Relaxed structures from a DFT study of these cases:
- ZrCl4 adsorbed on a full inhibitor layer of butanethiol (bound by BuSH → C4H9S* + ½ H2; 5.6 per nm²) on bare TiN(100)
- the reaction [C4H9S]* + ZrCl4 → Cl* + [C4H9S]ZrCl3 at a full inhibitor layer of butanethiol (bound by BuSH → C4H9S* + ½ H2; 5.6 per nm²) on bare TiN(100)
- the reaction ZrCl4 → ZrCl3* + Cl* at a full inhibitor layer of butanethiol (bound by BuSH → C4H9S* + ½ H2; 5.6 per nm²) on bare TiN(100)
- ZrCl4 adsorbed on a full inhibitor layer of butanethiol (bound by BuSH → C4H9S* + ½ H2; 5.6 per nm²), less one molecule per cell, on bare TiN(100)
- the reaction [C4H9S]* + ZrCl4 → Cl* + [C4H9S]ZrCl3* at a full inhibitor layer of butanethiol (bound by BuSH → C4H9S* + ½ H2; 5.6 per nm²), less one molecule per cell, on bare TiN(100)
- the reaction ZrCl4 → ZrCl3* + Cl* at a full inhibitor layer of butanethiol (bound by BuSH → C4H9S* + ½ H2; 5.6 per nm²), less one molecule per cell, on bare TiN(100)

They can include metastable forms and reference structures, such as a clean host or a free molecule. Learned potentials proposed many of the starting structures, and made any amorphous part.

A slab (C40Cl4H90N80S10Ti80Zr), relaxed in r2SCAN+rVV10 with the first 80 atoms held:
305
Lattice="13.3585 0 0 0 13.3585 0 0 0 32.5" pbc="T T F"
N 0 0 6
N 6.679 0 6
Ti 4.676 0.668 6
Ti 11.355 0.668 6
N 2.672 1.336 6
N 9.351 1.336 6
Ti 0.668 2.004 6
Ti 7.347 2.004 6
N 5.343 2.672 6
N 12.023 2.672 6
Ti 3.34 3.34 6
Ti 10.019 3.34 6
N 1.336 4.008 6
N 8.015 4.008 6
Ti 6.011 4.676 6
Ti 12.691 4.676 6
N 4.008 5.343 6
N 10.687 5.343 6
Ti 2.004 6.011 6
Ti 8.683 6.011 6
N 0 6.679 6
N 6.679 6.679 6
Ti 4.676 7.347 6
Ti 11.355 7.347 6
N 2.672 8.015 6
N 9.351 8.015 6
Ti 0.668 8.683 6
Ti 7.347 8.683 6
N 5.343 9.351 6
N 12.023 9.351 6
Ti 3.34 10.019 6
Ti 10.019 10.019 6
N 1.336 10.687 6
N 8.015 10.687 6
Ti 6.011 11.355 6
Ti 12.691 11.355 6
N 4.008 12.023 6
N 10.687 12.023 6
Ti 2.004 12.691 6
Ti 8.683 12.691 6
Ti 0 0 8.112
Ti 6.679 0 8.112
N 4.676 0.668 8.112
N 11.355 0.668 8.112
Ti 2.672 1.336 8.112
Ti 9.351 1.336 8.112
N 0.668 2.004 8.112
N 7.347 2.004 8.112
Ti 5.343 2.672 8.112
Ti 12.023 2.672 8.112
N 3.34 3.34 8.112
N 10.019 3.34 8.112
Ti 1.336 4.008 8.112
Ti 8.015 4.008 8.112
N 6.011 4.676 8.112
N 12.691 4.676 8.112
Ti 4.008 5.343 8.112
Ti 10.687 5.343 8.112
N 2.004 6.011 8.112
N 8.683 6.011 8.112
Ti 0 6.679 8.112
Ti 6.679 6.679 8.112
N 4.676 7.347 8.112
N 11.355 7.347 8.112
Ti 2.672 8.015 8.112
Ti 9.351 8.015 8.112
N 0.668 8.683 8.112
N 7.347 8.683 8.112
Ti 5.343 9.351 8.112
Ti 12.023 9.351 8.112
N 3.34 10.019 8.112
N 10.019 10.019 8.112
Ti 1.336 10.687 8.112
Ti 8.015 10.687 8.112
N 6.011 11.355 8.112
N 12.691 11.355 8.112
Ti 4.008 12.023 8.112
Ti 10.687 12.023 8.112
N 2.004 12.691 8.112
N 8.683 12.691 8.112
Ti 4.662 0.661 10.236
Ti 11.367 0.673 10.224
Ti 0.655 1.996 10.236
Ti 7.359 2.01 10.223
Ti 3.352 3.345 10.224
Ti 10.005 3.332 10.235
Ti 5.997 4.668 10.235
Ti 12.703 4.681 10.224
Ti 1.99 6.004 10.235
Ti 8.695 6.017 10.223
Ti 11.341 7.34 10.235
Ti 4.688 7.353 10.223
Ti 0.681 8.689 10.224
Ti 7.334 8.676 10.235
Ti 3.326 10.012 10.235
Ti 10.031 10.025 10.224
Ti 12.677 11.348 10.235
Ti 6.024 11.361 10.223
Ti 2.016 12.697 10.224
Ti 8.67 12.683 10.235
N 6.673 0.008 10.266
N 2.665 1.344 10.266
N 9.355 1.326 10.269
N 5.347 2.662 10.269
N 12.017 2.68 10.266
N 1.339 3.997 10.269
N 8.009 4.016 10.266
N 10.691 5.333 10.268
N 4.001 5.351 10.266
N 6.683 6.669 10.268
N 13.352 6.687 10.265
N 2.675 8.005 10.268
N 9.345 8.023 10.265
N 12.026 9.341 10.268
N 5.337 9.359 10.265
N 1.33 10.695 10.266
N 8.019 10.677 10.268
N 4.011 12.013 10.268
N 10.681 12.031 10.266
N 0.004 13.348 10.269
N 4.608 0.636 12.293
N 11.414 0.698 12.257
N 0.6 1.972 12.293
N 7.406 2.034 12.255
N 9.951 3.307 12.292
N 3.398 3.369 12.258
N 5.943 4.643 12.292
N 12.75 4.705 12.257
N 1.936 5.979 12.292
N 8.742 6.041 12.257
N 11.287 7.315 12.292
N 4.734 7.377 12.256
N 0.727 8.713 12.256
N 7.278 8.651 12.29
N 3.271 9.987 12.292
N 10.078 10.048 12.258
N 12.623 11.323 12.293
N 6.071 11.385 12.254
N 2.062 12.721 12.257
N 8.615 12.659 12.292
Ti 6.672 0.023 12.374
Ti 9.366 1.312 12.37
Ti 2.663 1.359 12.375
Ti 5.358 2.649 12.37
Ti 12.015 2.694 12.374
Ti 1.351 3.985 12.371
Ti 8.007 4.03 12.373
Ti 10.701 5.321 12.37
Ti 3.999 5.366 12.374
Ti 6.693 6.657 12.37
Ti 13.351 6.701 12.373
Ti 2.686 7.993 12.37
Ti 9.342 8.037 12.372
Ti 12.038 9.328 12.369
Ti 5.335 9.374 12.372
Ti 1.328 10.71 12.375
Ti 8.03 10.665 12.369
Ti 4.022 12.001 12.37
Ti 10.679 12.044 12.374
Ti 0.015 13.335 12.371
S 10.278 0.073 14.514
S 6.273 1.417 14.512
S 2.257 2.753 14.516
S 11.607 4.083 14.512
S 7.6 5.424 14.512
S 3.595 6.763 14.512
S 12.947 8.09 14.51
S 8.926 9.428 14.51
S 4.933 10.77 14.506
S 0.927 12.1 14.517
H 9.425 3.261 15.149
H 10.767 7.262 15.136
H 6.736 8.621 15.14
H 4.094 0.601 15.165
H 0.076 1.94 15.166
H 5.418 4.613 15.158
H 1.415 5.95 15.164
H 2.756 9.956 15.168
H 12.111 11.278 15.175
H 8.099 12.613 15.164
C 5.05 0.749 15.682
C 1.03 2.087 15.685
C 10.377 3.409 15.672
C 6.372 4.756 15.677
C 2.369 6.098 15.682
C 11.715 7.416 15.664
C 7.688 8.763 15.666
C 3.715 10.102 15.679
C 13.067 11.424 15.689
C 9.055 12.758 15.681
H 1.387 1.1 15.989
H 10.736 2.422 15.973
H 6.728 3.768 15.977
H 2.727 5.112 15.987
H 12.074 6.432 15.974
H 8.038 7.774 15.968
H 4.074 9.115 15.979
H 0.071 10.436 15.985
H 9.413 11.769 15.977
H 5.409 13.121 15.984
H 9.775 5.273 16.544
H 1.779 7.971 16.547
H 11.112 9.288 16.519
H 7.074 10.624 16.54
H 8.459 1.262 16.565
H 4.46 2.619 16.553
H 0.44 3.959 16.552
H 5.781 6.624 16.553
H 3.128 11.971 16.553
H 12.477 13.288 16.574
C 8.891 0.309 16.889
C 4.884 1.666 16.884
C 0.862 3.005 16.886
C 10.202 4.321 16.876
C 6.208 5.671 16.882
C 2.202 7.019 16.881
C 11.526 8.334 16.861
C 7.518 9.679 16.868
C 3.56 11.02 16.881
C 12.903 12.333 16.898
H 9.881 0.534 17.303
H 5.874 1.887 17.303
H 1.85 3.226 17.307
H 11.188 4.546 17.3
H 7.197 5.893 17.299
H 3.19 7.241 17.301
H 12.505 8.553 17.305
H 8.508 9.921 17.272
H 4.554 11.247 17.285
H 0.533 12.553 17.319
H 8.332 3.488 17.537
H 0.335 6.183 17.548
H 9.646 7.484 17.468
H 3.016 0.834 17.551
H 12.349 2.179 17.551
H 4.343 4.836 17.555
H 5.672 8.824 17.57
H 1.704 10.191 17.586
H 11.036 11.492 17.557
H 7.03 12.825 17.566
C 10.616 7.725 17.919
C 4.006 1.053 17.969
C 13.338 2.398 17.97
C 9.322 3.704 17.956
C 5.334 5.056 17.969
C 1.322 6.411 17.967
C 6.667 9.055 17.969
C 2.702 10.41 17.983
C 12.023 11.715 17.98
C 8.023 13.045 17.977
H 4.428 0.087 18.266
H 0.398 1.432 18.274
H 9.742 2.737 18.25
H 5.757 4.091 18.266
H 1.746 5.449 18.276
H 11.037 6.772 18.256
H 7.105 8.094 18.258
H 3.128 9.444 18.276
H 12.449 10.75 18.281
H 8.449 12.078 18.265
H 9.993 9.604 18.836
H 11.448 0.217 18.944
H 3.43 2.91 18.942
H 12.766 4.263 18.932
H 8.752 5.559 18.937
H 4.756 6.912 18.943
H 0.729 8.274 18.921
H 7.442 1.532 18.968
H 6.088 10.906 18.951
H 2.138 12.268 18.96
C 10.4 8.632 19.121
C 7.885 0.564 19.214
C 3.862 1.939 19.199
C 13.191 3.291 19.196
C 9.181 4.586 19.19
C 5.191 5.943 19.199
C 1.166 7.308 19.188
C 6.535 9.94 19.201
C 2.585 11.303 19.21
C 11.869 12.602 19.208
H 11.358 8.826 19.621
H 7.512 10.139 19.649
H 3.568 11.501 19.646
H 8.86 0.756 19.668
H 4.833 2.126 19.664
H 0.803 3.476 19.665
H 10.154 4.767 19.652
H 6.164 6.132 19.661
H 2.133 7.508 19.657
H 12.836 12.78 19.687
H 9.707 8.177 19.832
H 3.217 1.475 19.948
H 12.54 2.834 19.945
H 8.537 4.121 19.94
H 0.521 6.845 19.939
H 7.255 0.088 19.969
H 4.55 5.477 19.951
H 5.909 9.469 19.963
H 1.967 10.837 19.98
H 11.211 12.142 19.951
Cl 13.139 9.933 21.587
Cl 11.397 6.488 21.824
Cl 9.368 9.799 22.321
Zr 11.413 8.704 22.552
Cl 11.862 8.628 24.825

A slab (C40Cl4H90N80S10Ti80Zr), relaxed in r2SCAN+rVV10 with the first 80 atoms held:
305
Lattice="13.3585 0 0 0 13.3585 0 0 0 32.5" pbc="T T F"
N 0 0 6
N 6.679 0 6
Ti 4.676 0.668 6
Ti 11.355 0.668 6
N 2.672 1.336 6
N 9.351 1.336 6
Ti 0.668 2.004 6
Ti 7.347 2.004 6
N 5.343 2.672 6
N 12.023 2.672 6
Ti 3.34 3.34 6
Ti 10.019 3.34 6
N 1.336 4.008 6
N 8.015 4.008 6
Ti 6.011 4.676 6
Ti 12.691 4.676 6
N 4.008 5.343 6
N 10.687 5.343 6
Ti 2.004 6.011 6
Ti 8.683 6.011 6
N 0 6.679 6
N 6.679 6.679 6
Ti 4.676 7.347 6
Ti 11.355 7.347 6
N 2.672 8.015 6
N 9.351 8.015 6
Ti 0.668 8.683 6
Ti 7.347 8.683 6
N 5.343 9.351 6
N 12.023 9.351 6
Ti 3.34 10.019 6
Ti 10.019 10.019 6
N 1.336 10.687 6
N 8.015 10.687 6
Ti 6.011 11.355 6
Ti 12.691 11.355 6
N 4.008 12.023 6
N 10.687 12.023 6
Ti 2.004 12.691 6
Ti 8.683 12.691 6
Ti 0 0 8.112
Ti 6.679 0 8.112
N 4.676 0.668 8.112
N 11.355 0.668 8.112
Ti 2.672 1.336 8.112
Ti 9.351 1.336 8.112
N 0.668 2.004 8.112
N 7.347 2.004 8.112
Ti 5.343 2.672 8.112
Ti 12.023 2.672 8.112
N 3.34 3.34 8.112
N 10.019 3.34 8.112
Ti 1.336 4.008 8.112
Ti 8.015 4.008 8.112
N 6.011 4.676 8.112
N 12.691 4.676 8.112
Ti 4.008 5.343 8.112
Ti 10.687 5.343 8.112
N 2.004 6.011 8.112
N 8.683 6.011 8.112
Ti 0 6.679 8.112
Ti 6.679 6.679 8.112
N 4.676 7.347 8.112
N 11.355 7.347 8.112
Ti 2.672 8.015 8.112
Ti 9.351 8.015 8.112
N 0.668 8.683 8.112
N 7.347 8.683 8.112
Ti 5.343 9.351 8.112
Ti 12.023 9.351 8.112
N 3.34 10.019 8.112
N 10.019 10.019 8.112
Ti 1.336 10.687 8.112
Ti 8.015 10.687 8.112
N 6.011 11.355 8.112
N 12.691 11.355 8.112
Ti 4.008 12.023 8.112
Ti 10.687 12.023 8.112
N 2.004 12.691 8.112
N 8.683 12.691 8.112
Ti 4.662 0.662 10.235
Ti 11.366 0.673 10.224
Ti 0.655 1.997 10.236
Ti 7.358 2.009 10.224
Ti 3.35 3.345 10.225
Ti 10.006 3.333 10.235
Ti 5.998 4.669 10.235
Ti 12.702 4.681 10.224
Ti 1.991 6.004 10.235
Ti 8.694 6.017 10.224
Ti 11.342 7.34 10.235
Ti 4.686 7.352 10.224
Ti 0.679 8.689 10.224
Ti 7.334 8.676 10.235
Ti 3.326 10.012 10.235
Ti 10.03 10.025 10.224
Ti 12.678 11.348 10.235
Ti 6.022 11.361 10.224
Ti 2.014 12.696 10.224
Ti 8.67 12.684 10.235
N 6.673 0.008 10.266
N 2.666 1.344 10.266
N 9.354 1.327 10.268
N 5.346 2.663 10.268
N 12.017 2.679 10.266
N 1.339 3.998 10.268
N 8.009 4.015 10.266
N 10.69 5.334 10.268
N 4.001 5.351 10.266
N 6.682 6.67 10.268
N 13.352 6.687 10.266
N 2.675 8.006 10.268
N 9.345 8.023 10.266
N 12.026 9.342 10.268
N 5.337 9.359 10.265
N 1.33 10.695 10.266
N 8.018 10.678 10.268
N 4.011 12.014 10.268
N 10.681 12.03 10.266
N 0.003 13.349 10.269
N 4.608 0.637 12.294
N 11.413 0.698 12.259
N 0.601 1.972 12.293
N 7.406 2.034 12.258
N 9.951 3.308 12.292
N 3.397 3.369 12.26
N 5.944 4.644 12.293
N 12.749 4.705 12.259
N 1.936 5.98 12.293
N 8.741 6.041 12.259
N 11.287 7.316 12.292
N 4.733 7.377 12.259
N 0.727 8.713 12.259
N 7.279 8.651 12.29
N 3.272 9.987 12.292
N 10.077 10.048 12.26
N 12.624 11.323 12.294
N 6.07 11.385 12.257
N 2.061 12.721 12.26
N 8.616 12.659 12.293
Ti 6.671 0.023 12.375
Ti 9.365 1.313 12.371
Ti 2.662 1.359 12.377
Ti 5.357 2.649 12.371
Ti 12.014 2.694 12.375
Ti 1.35 3.985 12.372
Ti 8.006 4.03 12.375
Ti 10.7 5.32 12.37
Ti 3.998 5.367 12.376
Ti 6.693 6.656 12.37
Ti 13.35 6.701 12.374
Ti 2.686 7.993 12.371
Ti 9.341 8.038 12.374
Ti 12.037 9.328 12.37
Ti 5.334 9.374 12.373
Ti 1.327 10.71 12.376
Ti 8.029 10.665 12.37
Ti 4.021 12.001 12.37
Ti 10.678 12.045 12.376
Ti 0.014 13.335 12.372
S 10.276 0.074 14.518
S 6.27 1.418 14.516
S 2.256 2.753 14.521
S 11.607 4.083 14.516
S 7.6 5.425 14.517
S 3.592 6.763 14.518
S 12.944 8.091 14.513
S 8.924 9.431 14.514
S 4.93 10.771 14.51
S 0.924 12.101 14.522
H 10.761 7.271 15.14
H 6.733 8.631 15.149
H 4.091 0.609 15.174
H 0.075 1.944 15.176
H 9.426 3.267 15.162
H 5.417 4.619 15.169
H 1.41 5.957 15.17
H 2.751 9.965 15.176
H 12.106 11.288 15.183
H 8.094 12.626 15.173
C 5.048 0.752 15.688
C 1.031 2.087 15.692
C 10.38 3.411 15.68
C 6.373 4.759 15.685
C 2.365 6.1 15.687
C 11.71 7.419 15.668
C 7.686 8.768 15.672
C 3.711 10.105 15.685
C 13.065 11.427 15.695
C 9.052 12.763 15.687
H 1.387 1.099 15.993
H 10.738 2.424 15.98
H 6.727 3.769 15.983
H 2.719 5.112 15.991
H 12.066 6.434 15.975
H 8.034 7.777 15.972
H 4.068 9.116 15.982
H 0.064 10.436 15.986
H 9.406 11.773 15.982
H 5.405 13.122 15.988
H 11.12 9.295 16.525
H 7.088 10.634 16.549
H 8.477 1.273 16.573
H 4.471 2.624 16.563
H 0.454 3.961 16.564
H 9.792 5.28 16.555
H 5.798 6.631 16.563
H 1.791 7.977 16.556
H 3.14 11.977 16.564
H 12.495 13.294 16.587
C 8.895 0.314 16.897
C 4.888 1.667 16.892
C 0.869 3.004 16.895
C 10.213 4.324 16.885
C 6.213 5.672 16.891
C 2.201 7.019 16.889
C 11.525 8.337 16.865
C 7.522 9.683 16.876
C 3.564 11.021 16.889
C 12.907 12.332 16.908
H 9.887 0.526 17.316
H 5.878 1.88 17.313
H 1.858 3.216 17.319
H 11.201 4.541 17.31
H 7.203 5.882 17.314
H 3.189 7.228 17.318
H 12.504 8.546 17.313
H 8.512 9.913 17.285
H 4.559 11.239 17.296
H 0.538 12.537 17.334
H 8.335 3.507 17.546
H 0.318 6.204 17.534
H 9.635 7.503 17.465
H 3.013 0.849 17.554
H 12.347 2.191 17.554
H 4.334 4.861 17.551
H 5.664 8.848 17.567
H 1.697 10.211 17.589
H 11.024 11.52 17.554
H 7.021 12.852 17.561
C 10.607 7.73 17.919
C 4.004 1.057 17.973
C 13.339 2.397 17.976
C 9.328 3.711 17.965
C 5.327 5.063 17.971
C 1.304 6.416 17.964
C 6.66 9.064 17.97
C 2.699 10.415 17.987
C 12.015 11.718 17.981
C 8.015 13.058 17.978
H 4.417 0.085 18.266
H 0.389 1.426 18.274
H 9.739 2.738 18.255
H 5.734 4.089 18.263
H 1.713 5.447 18.271
H 11.018 6.771 18.252
H 7.085 8.096 18.257
H 3.113 9.442 18.275
H 12.421 10.743 18.272
H 8.427 12.085 18.267
H 10.002 9.611 18.845
H 12.784 4.263 18.949
H 0.735 8.285 18.921
H 11.476 0.222 18.965
H 7.458 1.554 18.967
H 3.445 2.914 18.954
H 8.779 5.569 18.954
H 4.777 6.923 18.955
H 6.106 10.92 18.959
H 2.156 12.275 18.975
C 10.401 8.633 19.126
C 7.881 0.577 19.216
C 3.867 1.938 19.207
C 13.2 3.285 19.207
C 9.199 4.59 19.201
C 5.194 5.944 19.206
C 1.15 7.309 19.188
C 6.535 9.946 19.206
C 2.593 11.303 19.22
C 11.875 12.594 19.219
H 11.36 8.815 19.627
H 8.856 0.751 19.68
H 4.84 2.113 19.674
H 0.813 3.456 19.678
H 10.175 4.761 19.662
H 6.168 6.113 19.673
H 2.115 7.488 19.671
H 7.513 10.125 19.661
H 3.579 11.488 19.654
H 12.843 12.745 19.704
H 9.705 8.182 19.836
H 0.486 6.854 19.928
H 7.234 0.112 19.963
H 3.217 1.476 19.954
H 12.543 2.829 19.952
H 8.553 4.129 19.952
H 4.541 5.485 19.952
H 5.897 9.481 19.962
H 1.972 10.84 19.988
H 11.203 12.141 19.953
Cl 13.157 9.908 21.606
Cl 11.359 6.499 21.881
Cl 9.381 9.833 22.324
Zr 11.412 8.721 22.59
Cl 11.847 8.674 24.868

A slab (C40Cl4H90N80S10Ti80Zr), relaxed in r2SCAN+rVV10 with the first 80 atoms held:
305
Lattice="13.3585 0 0 0 13.3585 0 0 0 32.5" pbc="T T F"
N 0 0 6
N 6.679 0 6
Ti 4.676 0.668 6
Ti 11.355 0.668 6
N 2.672 1.336 6
N 9.351 1.336 6
Ti 0.668 2.004 6
Ti 7.347 2.004 6
N 5.343 2.672 6
N 12.023 2.672 6
Ti 3.34 3.34 6
Ti 10.019 3.34 6
N 1.336 4.008 6
N 8.015 4.008 6
Ti 6.011 4.676 6
Ti 12.691 4.676 6
N 4.008 5.343 6
N 10.687 5.343 6
Ti 2.004 6.011 6
Ti 8.683 6.011 6
N 0 6.679 6
N 6.679 6.679 6
Ti 4.676 7.347 6
Ti 11.355 7.347 6
N 2.672 8.015 6
N 9.351 8.015 6
Ti 0.668 8.683 6
Ti 7.347 8.683 6
N 5.343 9.351 6
N 12.023 9.351 6
Ti 3.34 10.019 6
Ti 10.019 10.019 6
N 1.336 10.687 6
N 8.015 10.687 6
Ti 6.011 11.355 6
Ti 12.691 11.355 6
N 4.008 12.023 6
N 10.687 12.023 6
Ti 2.004 12.691 6
Ti 8.683 12.691 6
Ti 0 0 8.112
Ti 6.679 0 8.112
N 4.676 0.668 8.112
N 11.355 0.668 8.112
Ti 2.672 1.336 8.112
Ti 9.351 1.336 8.112
N 0.668 2.004 8.112
N 7.347 2.004 8.112
Ti 5.343 2.672 8.112
Ti 12.023 2.672 8.112
N 3.34 3.34 8.112
N 10.019 3.34 8.112
Ti 1.336 4.008 8.112
Ti 8.015 4.008 8.112
N 6.011 4.676 8.112
N 12.691 4.676 8.112
Ti 4.008 5.343 8.112
Ti 10.687 5.343 8.112
N 2.004 6.011 8.112
N 8.683 6.011 8.112
Ti 0 6.679 8.112
Ti 6.679 6.679 8.112
N 4.676 7.347 8.112
N 11.355 7.347 8.112
Ti 2.672 8.015 8.112
Ti 9.351 8.015 8.112
N 0.668 8.683 8.112
N 7.347 8.683 8.112
Ti 5.343 9.351 8.112
Ti 12.023 9.351 8.112
N 3.34 10.019 8.112
N 10.019 10.019 8.112
Ti 1.336 10.687 8.112
Ti 8.015 10.687 8.112
N 6.011 11.355 8.112
N 12.691 11.355 8.112
Ti 4.008 12.023 8.112
Ti 10.687 12.023 8.112
N 2.004 12.691 8.112
N 8.683 12.691 8.112
Ti 11.349 0.66 10.222
Ti 7.343 1.998 10.207
Ti 3.315 3.329 10.239
Ti 10.022 3.353 10.244
N 1.323 4.006 10.247
Ti 5.995 4.68 10.228
Ti 12.676 4.67 10.227
Ti 1.977 6.009 10.227
Ti 8.694 6.016 10.211
Ti 11.345 7.344 10.22
Ti 4.679 7.358 10.21
Ti 0.686 8.711 10.218
Ti 7.333 8.678 10.235
Ti 3.336 10.017 10.232
Ti 10.041 10.028 10.214
Ti 12.69 11.344 10.226
Ti 6.03 11.362 10.224
Ti 2.013 12.677 10.236
Ti 8.692 12.668 10.249
N 6.688 0 10.268
Ti 4.67 0.644 10.255
N 2.669 1.329 10.268
N 9.347 1.335 10.255
Ti 0.666 2.011 10.273
N 5.331 2.664 10.251
N 12.017 2.666 10.255
N 8.006 4.013 10.261
N 3.989 5.344 10.266
N 10.686 5.343 10.25
N 6.678 6.67 10.258
N 13.347 6.69 10.273
N 2.673 8.008 10.259
N 9.343 8.025 10.258
N 12.032 9.344 10.273
N 5.342 9.357 10.269
N 1.342 10.692 10.252
N 8.024 10.675 10.281
N 4.017 12.012 10.288
N 10.692 12.026 10.25
N 0.006 13.357 10.26
N 8.725 6.045 12.222
N 11.294 7.348 12.243
N 4.725 7.351 12.232
N 0.736 8.706 12.233
N 10.078 10.033 12.211
N 6.077 11.386 12.242
N 11.343 0.671 12.283
Ti 9.331 1.324 12.268
N 7.35 2.047 12.252
Ti 5.332 2.657 12.258
Ti 11.993 2.661 12.35
Ti 1.314 4.003 12.326
N 5.913 4.637 12.258
N 12.678 4.686 12.301
Ti 3.968 5.351 12.326
N 1.937 6.009 12.26
N 7.272 8.638 12.283
N 3.317 9.981 12.282
N 12.709 11.338 12.279
N 2.029 12.692 12.294
Ti 0.001 13.351 12.272
Ti 6.695 0.025 12.441
N 4.675 0.648 12.361
Ti 2.681 1.344 12.37
N 0.656 1.989 12.391
N 3.334 3.344 12.369
N 9.983 3.336 12.362
Ti 8.001 4.022 12.352
Ti 10.688 5.347 12.438
Ti 6.672 6.647 12.367
Ti 13.332 6.701 12.356
Ti 2.686 8.001 12.393
Ti 9.354 8.024 12.377
Ti 5.346 9.35 12.431
Ti 12.051 9.353 12.436
Ti 8.035 10.656 12.384
Ti 4.036 11.992 12.369
N 8.71 12.665 12.377
Ti 1.353 10.692 12.532
Ti 10.692 12.033 12.477
S 7.524 5.429 14.428
S 3.625 7.083 14.537
S 12.986 8.272 14.488
S 9.031 9.305 14.48
S 5.296 10.63 14.573
S 7.051 1.03 14.697
Cl 10.793 5.447 14.712
S 11.332 11.893 14.741
Cl 1.379 4.35 14.793
S 1.556 11.449 14.754
S 12.006 2.427 14.91
S 2.578 1.142 15.082
H 5.706 4.087 15.315
H 9.698 2.703 15.442
H 6.968 8.539 15.488
H 10.927 7.671 15.61
C 6.317 4.922 15.677
H 8.306 7.408 15.701
C 8.029 8.463 15.743
H 5.653 5.775 15.831
H 1.628 6.576 15.834
H 9.23 11.473 15.819
C 11.861 8.135 15.911
H 3.432 9.897 15.885
H 4.695 1.874 15.978
C 2.57 7.082 16.024
H 4.808 8.808 16.036
C 4.512 9.859 16.028
H 7.178 12.388 16.037
C 10.57 2.458 16.054
H 13.166 10.625 16.119
C 10.094 12.094 16.061
H 5.6 13.135 16.133
H 9.757 13.132 16.086
C 6.672 13.349 16.149
Zr 0.73 2.378 16.209
H 2.342 8.133 16.204
H 11.642 9.174 16.17
H 1.2 9.554 16.198
C 0.893 10.599 16.216
C 3.664 1.989 16.326
H 10.485 1.431 16.404
H 3.456 3.067 16.352
H 12.719 6.371 16.804
H 7.417 3.535 16.904
H 10.316 4.385 16.996
C 7.055 4.566 16.967
H 7.949 5.193 17.057
H 3.416 5.427 17.109
C 12.491 7.407 17.083
C 8.338 9.019 17.124
C 10.724 3.405 17.248
C 3.289 6.509 17.231
H 7.99 10.054 17.204
H 4.297 6.935 17.284
H 0.084 7.881 17.344
H 9.423 9.048 17.257
C 4.921 10.54 17.324
H 4.561 11.574 17.326
C 7.081 0.672 17.446
H 8.164 0.832 17.441
H 6.011 10.598 17.377
H 10.904 10.59 17.356
C 10.74 11.672 17.375
H 11.727 12.131 17.444
H 6.631 1.67 17.494
H 11.78 3.57 17.478
C 1.329 11.298 17.489
H 1 12.336 17.456
H 3.776 0.287 17.628
H 2.42 11.327 17.552
C 3.412 1.319 17.676
Cl 12.964 0.941 17.778
H 2.33 1.2 17.85
Cl 1.1 3.872 18.044
H 5.243 4.207 18.06
H 10.657 6.871 18.073
H 8.045 7.131 18.096
H 6.638 8.17 18.132
C 6.167 4.776 18.185
H 5.865 5.826 18.208
C 7.728 8.171 18.233
H 8.971 2.79 18.34
C 11.575 7.427 18.303
C 10.049 2.862 18.502
H 1.552 6.371 18.483
C 2.551 6.804 18.532
H 11.266 8.462 18.497
H 4.734 8.772 18.534
H 3.299 9.758 18.497
H 2.412 7.885 18.621
C 4.389 9.809 18.552
H 13.014 10.561 18.614
H 8.958 11.552 18.568
C 9.935 12.04 18.609
H 7.062 12.205 18.569
H 9.744 13.117 18.598
H 10.409 1.845 18.689
C 0.742 10.626 18.727
H 5.592 13.121 18.698
C 6.679 13.223 18.676
H 5.065 2.099 18.819
H 1.096 9.59 18.793
C 3.977 2.049 18.884
H 3.612 3.08 18.872
H 12.594 5.842 19.376
H 7.165 3.386 19.524
C 6.827 4.424 19.507
H 10.062 4.77 19.535
C 12.241 6.86 19.549
C 8.133 8.642 19.623
C 10.343 3.73 19.716
H 7.702 5.053 19.687
H 3.412 5.199 19.709
C 3.277 6.283 19.763
H 13.104 7.468 19.834
H 9.208 8.517 19.774
H 7.907 9.702 19.764
H 11.411 3.713 19.948
H 4.269 6.734 19.862
C 4.798 10.457 19.867
H 10.846 10.59 19.943
H 4.429 11.483 19.931
C 10.641 11.664 19.904
C 7.158 0.449 19.997
H 8.238 0.614 19.993
H 5.884 10.495 19.97
C 1.082 11.374 20.008
H 11.596 12.187 19.991
H 0.729 12.407 19.957
H 3.898 0.348 20.235
C 3.554 1.384 20.187
H 6.678 1.407 20.207
H 2.162 11.404 20.17
H 2.465 1.377 20.278
H 6.136 4.566 20.342
H 11.554 6.837 20.398
H 7.616 8.083 20.405
H 9.798 3.385 20.597
H 2.718 6.502 20.675
H 4.399 9.906 20.721
H 10.036 11.917 20.777
H 6.924 13.138 20.828
H 0.626 10.904 20.882
H 3.962 1.911 21.051
